Relaxed structures: amorphous Fe59B21Ni20

A learned potential made each cell by melting and quenching, and DFT then relaxed it at 0 K.

A cell of the glass, with its volume free (B20Fe58Ni20), relaxed in r2SCAN:
98
Lattice="10.0355 0 0 0 10.0355 0 0 0 10.0355" pbc="T T T"
Fe 7.761 0.789 0.19
Fe 4.26 3.348 0.213
Fe 1.177 5.125 0.17
Fe 0.17 7.478 0.237
Fe 2.104 2.323 0.329
Fe 8.507 3.925 0.294
Fe 6.063 4.912 0.409
Fe 7.711 6.745 0.461
Fe 2.573 8.099 0.616
Fe 3.524 5.657 0.664
B 6.143 9.199 0.914
Ni 5.334 7.333 1.004
Fe 9.851 1.549 1.264
B 1.646 6.563 1.55
Fe 8.632 8.742 1.663
Fe 6.269 2.789 1.78
Fe 1.752 0.039 1.941
B 6.122 0.594 1.882
Ni 4.05 1.669 1.873
B 7.392 4.956 1.942
Fe 9.441 5.743 1.942
Fe 0.767 3.638 2.034
Fe 4.206 9.383 2.025
Ni 3.193 3.91 2.296
B 2.082 2.11 2.389
Fe 8.47 3.16 2.601
Fe 5.24 5.331 2.568
Ni 3.419 7.05 2.744
Ni 0.681 7.852 2.7
B 9.854 9.888 2.836
Ni 6.43 8.8 2.898
Fe 7.929 0.823 2.982
Fe 7.551 6.767 3.153
Fe 1.587 5.534 3.326
Fe 0.41 1.67 3.719
Fe 2.994 0.907 3.843
Fe 5.522 0.801 3.885
B 6.797 2.433 3.867
Fe 4.71 3.094 4.032
Fe 7.031 4.517 4.032
Ni 9.854 4.147 4.219
Ni 8.796 8.737 4.201
Fe 3.79 8.747 4.331
Ni 1.104 9.456 4.331
Fe 2.146 3.217 4.358
Fe 3.63 5.315 4.519
Ni 5.49 7.009 4.504
Fe 9.634 6.427 4.571
Ni 8.476 2.339 4.926
B 6.939 8.499 4.883
Ni 2.066 7.254 5.032
B 1.806 1.263 5.45
Ni 7.533 0.26 5.662
Fe 7.642 6.727 5.809
Ni 3.974 1.24 5.901
Fe 6.127 2.376 5.873
Fe 5.589 4.952 5.936
Fe 9.896 0.622 6.04
Fe 1.175 5.157 6.03
Fe 5.362 9.271 5.961
Fe 8.31 4.411 6.12
Ni 2.358 9.435 6.248
Fe 0.556 2.842 6.252
Ni 3.457 3.591 6.316
Fe 0.174 8.096 6.426
B 3.743 7.987 6.539
Fe 3.28 6.017 6.815
B 9.366 6.065 6.836
B 7.271 8.637 6.837
Fe 5.698 7.13 7.162
Fe 8.124 2.313 7.347
B 6.398 3.721 7.335
Fe 2.157 1.333 7.627
B 0.631 9.849 7.701
Ni 6.33 0.697 7.754
Fe 4.162 9.633 7.964
Fe 8.587 9.864 7.965
Fe 4.397 2.26 8.099
Fe 9.755 4.277 8.119
Ni 8.531 7.403 8.13
Fe 7.372 5.248 8.248
Fe 0.974 6.372 8.165
Fe 2.123 3.724 8.316
Ni 4.776 4.836 8.331
Ni 1.882 8.486 8.34
Fe 0.002 1.794 8.639
B 2.835 5.579 8.81
Fe 3.982 7.328 8.805
Fe 6.47 8.571 8.995
Fe 6.575 2.884 9.193
B 5.873 6.48 9.197
B 9.264 5.822 9.442
B 8.529 8.753 9.677
Fe 2.975 0.295 9.845
Fe 0.4 9.763 9.781
B 0.389 3.268 9.935
Fe 5.31 0.875 9.989
B 4.57 8.922 9.994

A cell of the glass, with its volume free (B22Fe60Ni20), relaxed in r2SCAN:
102
Lattice="10.1445 0 0 0 10.1445 0 0 0 10.1445" pbc="T T T"
Ni 8.577 4.044 0.101
Fe 7.71 0.115 0.386
Fe 0.47 0.297 0.467
Ni 9.59 6.149 0.583
Fe 2.973 4.274 0.658
Ni 0.608 3.113 0.888
B 4.704 8.263 1.038
Fe 5.04 0.343 1.076
Ni 2.558 1.873 1.327
Fe 8.218 8.089 1.529
Fe 3.43 6.632 1.648
Fe 2.762 9.265 1.584
B 6.666 1.541 1.747
Fe 8.912 1.83 1.713
Fe 0.63 8.149 1.677
B 6.263 8.738 1.701
Ni 6.864 4.443 1.839
Ni 1.212 5.32 1.817
Fe 5.891 6.651 1.799
Ni 5.034 2.828 1.931
B 4.753 4.922 2.003
B 7.942 6.063 2.034
B 9.262 9.9 2.11
Fe 9.27 4.245 2.376
Fe 1.023 0.417 2.896
Fe 7.259 10.076 2.916
Ni 3.083 4.393 3.014
Fe 4.612 8.653 3.086
Ni 1.003 2.74 3.165
Fe 9.565 6.556 3.183
Ni 3.683 1.291 3.25
B 5.675 1.286 3.26
Fe 7.365 2.679 3.311
Fe 2.026 6.818 3.418
Fe 7.026 7.624 3.662
B 1.461 8.7 3.703
Fe 5.56 4.317 3.928
Fe 9.398 8.807 3.895
B 2.846 9.783 3.864
Fe 4.331 6.334 3.981
Fe 9.111 1.067 4.207
B 9.407 3.271 4.279
Fe 0.862 4.778 4.329
Fe 8.067 5.051 4.251
B 6.913 1.086 4.627
Ni 2.867 3.292 4.943
Fe 5.157 10.02 4.936
B 5.302 7.961 5.013
Fe 5.181 2.386 5.226
Fe 0.628 7.329 5.265
Fe 3.162 8.322 5.291
Fe 1.019 9.845 5.4
Fe 2.942 1.059 5.48
Ni 6.267 6.226 5.529
Fe 7.528 9.217 5.531
Ni 0.61 2.278 5.578
Fe 7.741 2.952 5.588
Fe 2.418 5.965 5.869
Ni 8.538 6.948 5.906
B 6.254 4.229 5.965
B 4.458 6.812 6.135
Fe 9.722 4.581 6.28
Fe 4.318 4.659 6.267
B 7.703 5.062 6.455
B 4.756 0.861 6.704
Fe 6.727 1.042 6.662
Fe 9.081 0.997 6.906
Ni 1.759 3.948 6.938
B 1.652 8.345 6.863
Fe 5.519 8.51 7.12
Fe 9.724 8.735 7.088
Fe 3.27 9.69 7.323
Fe 3.484 2.288 7.446
B 0.19 2.796 7.556
Fe 1.158 0.767 7.709
Fe 0.76 6.532 7.73
Fe 5.798 3.067 7.799
Fe 3.27 7.212 7.777
Fe 8.256 3.274 7.852
Fe 5.866 5.915 7.864
B 7.432 7.531 8.036
Ni 8.515 5.814 8.137
Ni 7.649 9.514 8.115
B 7.507 1.377 8.516
Fe 3.337 4.785 8.471
Fe 5.446 0.521 8.743
B 9.583 10.013 8.787
B 7.061 4.449 8.981
Fe 0.446 4.54 9.049
Fe 1.347 8.78 8.999
Fe 1.815 2.651 9.138
Fe 9.456 1.927 9.298
Fe 9.114 8.04 9.431
Ni 3.88 8.764 9.46
Fe 2.867 0.608 9.55
Fe 6.273 8.338 9.714
Ni 4.263 2.459 9.759
Ni 4.498 6.542 9.762
Fe 1.878 6.616 9.95
Fe 6.781 2.456 10.097
Fe 5.383 4.484 10.109
Fe 7.25 6.238 10.079

A cell of the glass, with its volume free (B20Fe58Ni20), relaxed in r2SCAN:
98
Lattice="10.0223 0 0 0 10.0223 0 0 0 10.0223" pbc="T T T"
B 5.576 0.444 0.141
B 2.395 3.856 0.254
Fe 1.994 8.24 0.326
Fe 0.8 0.786 0.385
B 9.596 8.743 0.474
Fe 7.104 8.994 0.54
Fe 7.017 1.778 0.632
Fe 0.396 3.535 0.579
B 9.063 1.916 0.722
B 9.614 5.406 0.846
Fe 5.938 4.965 0.919
Fe 4.401 8.902 0.903
Fe 7.94 6.697 0.958
Fe 8.137 3.918 1.1
Fe 1.688 5.713 1.081
Fe 2.354 2.143 1.45
B 2.607 9.936 1.488
Ni 4.47 1.343 1.6
Fe 3.875 6.582 1.591
Ni 3.715 4.082 1.839
B 0.837 9.241 1.846
Fe 8.946 0.14 1.97
Fe 0.022 7.277 2.102
Fe 5.942 3.082 2.345
B 1.645 3.926 2.265
Fe 5.894 7.438 2.25
Fe 6.311 0.121 2.415
Fe 9.926 2.451 2.568
Fe 2.259 8.013 2.816
Fe 9.97 4.945 2.971
Fe 7.922 8.268 2.986
B 8.219 3.647 3.116
Fe 7.497 5.521 3.086
Fe 1.705 0.672 3.215
Ni 7.69 1.774 3.322
Fe 4.03 9.635 3.284
Fe 5.168 5.193 3.446
Fe 2.59 5.35 3.631
B 9.012 6.845 3.918
Ni 4.021 2.782 4.015
Ni 4.229 7.292 4.041
B 5.858 8.861 4.004
Fe 0.192 8.979 4.045
Fe 1.543 3.004 4.221
Ni 9.695 1.205 4.601
Ni 6.534 3.414 4.585
Ni 0.841 6.736 4.614
Fe 7.746 9.858 4.613
Fe 6.697 7.149 4.739
Ni 5.559 0.863 4.784
B 3.317 1.017 4.829
Ni 9.005 3.417 4.927
B 6.854 5.193 5.233
Fe 2.595 9.057 5.184
B 1.517 0.982 5.329
B 3.205 4.23 5.367
Ni 8.744 5.606 5.444
Ni 8.755 7.963 5.734
Fe 4.943 5.419 5.802
Fe 1.141 4.664 5.989
Fe 2.837 6.575 5.986
Fe 4.909 8.3 6.02
Fe 7.62 1.731 6.163
Ni 2.765 2.42 6.192
Fe 5.129 2.912 6.39
Fe 0.988 8.163 6.556
Fe 9.386 0.076 6.704
Fe 0.32 2.459 6.725
Ni 4.256 0.529 6.803
Fe 6.932 9.434 6.823
Fe 7.364 3.978 6.928
B 9.34 4.291 7.124
Fe 6.857 6.632 7.103
Ni 1.819 0.492 7.233
Fe 9.677 6.413 7.41
Ni 3.258 4.388 7.473
Fe 4.475 6.686 7.758
Fe 3.09 8.661 7.816
B 3.809 2.145 7.922
Fe 6.015 1.714 8.31
B 0.297 1.083 8.376
Ni 5.632 4.636 8.359
Ni 2.041 6.651 8.398
Fe 0.87 4.582 8.555
Fe 8.164 8.033 8.574
Fe 5.461 9.021 8.6
Fe 8.895 2.737 8.715
Ni 0.506 9.041 8.659
Fe 1.928 2.447 8.785
Fe 8.13 5.24 8.984
Fe 8.511 0.364 9.242
Fe 3.414 0.575 9.429
B 6.861 3.448 9.394
B 3.786 7.466 9.539
Fe 3.664 5.326 9.616
Fe 4.42 2.976 9.73
Ni 0.013 6.9 9.679
Fe 5.897 6.912 9.677

A cell of the glass, with its volume free (B22Fe60Ni20), relaxed in r2SCAN:
102
Lattice="10.1546 0 0 0 10.1546 0 0 0 10.1546" pbc="T T T"
Ni 6.177 3.183 0.032
Fe 6.591 7.324 0.019
Ni 8.839 3.805 0.298
Fe 2.716 6.89 0.255
Fe 3.735 3.064 0.412
Fe 7.913 1.423 0.461
B 2.09 9.092 0.463
Ni 0.67 5.343 0.83
Fe 6.694 9.59 0.922
Fe 0.285 0.212 1.004
Fe 2.896 0.829 1.009
Ni 6.73 5.253 0.973
Fe 0.44 7.809 1.221
B 8.352 7.848 1.156
Fe 4.287 8.873 1.203
Fe 1.224 3.053 1.291
Ni 5.376 1.515 1.618
Ni 4.821 6.577 1.863
Ni 2.807 5.014 2.036
Fe 8.597 5.87 1.974
Fe 5.114 4.145 2.234
B 9.682 4.16 2.194
B 2.01 9.364 2.176
Fe 9.362 2.036 2.258
Fe 7.373 3.367 2.319
Fe 8.589 9.633 2.51
B 7.313 1.22 2.576
Fe 6.905 7.607 2.638
B 9.158 7.65 2.722
Fe 3.239 2.654 2.81
Fe 2.647 7.395 3.009
Ni 1.336 1.077 3.059
Ni 5.986 9.777 3.114
Fe 0.539 5.985 3.234
Fe 3.69 0.174 3.266
Fe 0.538 8.769 3.509
B 4.084 5.823 3.587
Fe 0.682 3.427 3.797
Fe 5.658 1.989 3.853
Fe 4.74 7.951 4.048
Fe 8.606 4.642 4.095
B 7.495 0.412 4.167
Fe 6.33 5.917 4.173
Fe 8.055 2.307 4.536
B 6.638 3.817 4.508
Fe 2.325 4.878 4.548
Ni 4.65 4.139 4.555
Fe 9.053 7.257 4.684
Ni 9.523 0.388 4.856
B 0.992 1.796 4.932
Fe 2.024 10.033 5.027
Fe 3.173 2.103 5.123
Fe 7.163 8.694 5.053
Fe 1.527 7.268 5.32
Fe 4.965 0.203 5.367
B 0.141 8.795 5.616
B 9.861 2.916 5.688
Fe 3.776 6.163 5.834
Fe 10.122 5.089 5.86
Ni 5.631 2.666 6.116
Fe 7.219 0.719 6.227
Ni 5.755 7.296 6.209
B 3.809 3.86 6.324
Ni 7.79 6.116 6.277
Fe 3.518 8.535 6.262
Fe 7.882 3.772 6.413
Fe 1.716 3.47 6.585
B 1.813 5.611 6.612
B 8.876 1.741 6.683
Fe 0.793 1.312 6.87
Fe 5.557 4.981 7.004
Ni 9.028 9.398 7.069
Fe 3.328 0.825 7.232
Ni 1.403 9.236 7.15
Fe 10.067 7.134 7.29
B 5.54 1.164 7.429
Fe 5.386 9.259 7.427
B 8.958 5.305 7.714
Fe 2.331 7.135 7.931
Fe 7.468 7.712 7.945
Fe 9.599 3.269 7.987
Fe 3.222 4.918 8.112
Fe 7.133 2.386 8.208
Fe 4.44 2.882 8.206
Fe 0.81 5.112 8.419
Fe 4.763 7.091 8.449
Ni 7.098 10.148 8.636
Ni 9.274 0.964 8.693
Fe 7.146 5.029 8.747
Fe 1.669 2.948 9.027
Fe 3.367 9.208 8.987
Ni 1.478 0.627 9.119
B 3.207 1.536 9.228
Fe 0.672 8.63 9.17
Fe 5.088 0.865 9.507
B 0.822 6.74 9.513
B 5.472 8.917 9.474
Fe 8.96 6.418 9.646
Ni 8.688 9.007 9.801
Fe 4.655 5.223 9.943
B 10.023 2.144 10.074
B 2.392 4.644 10.149
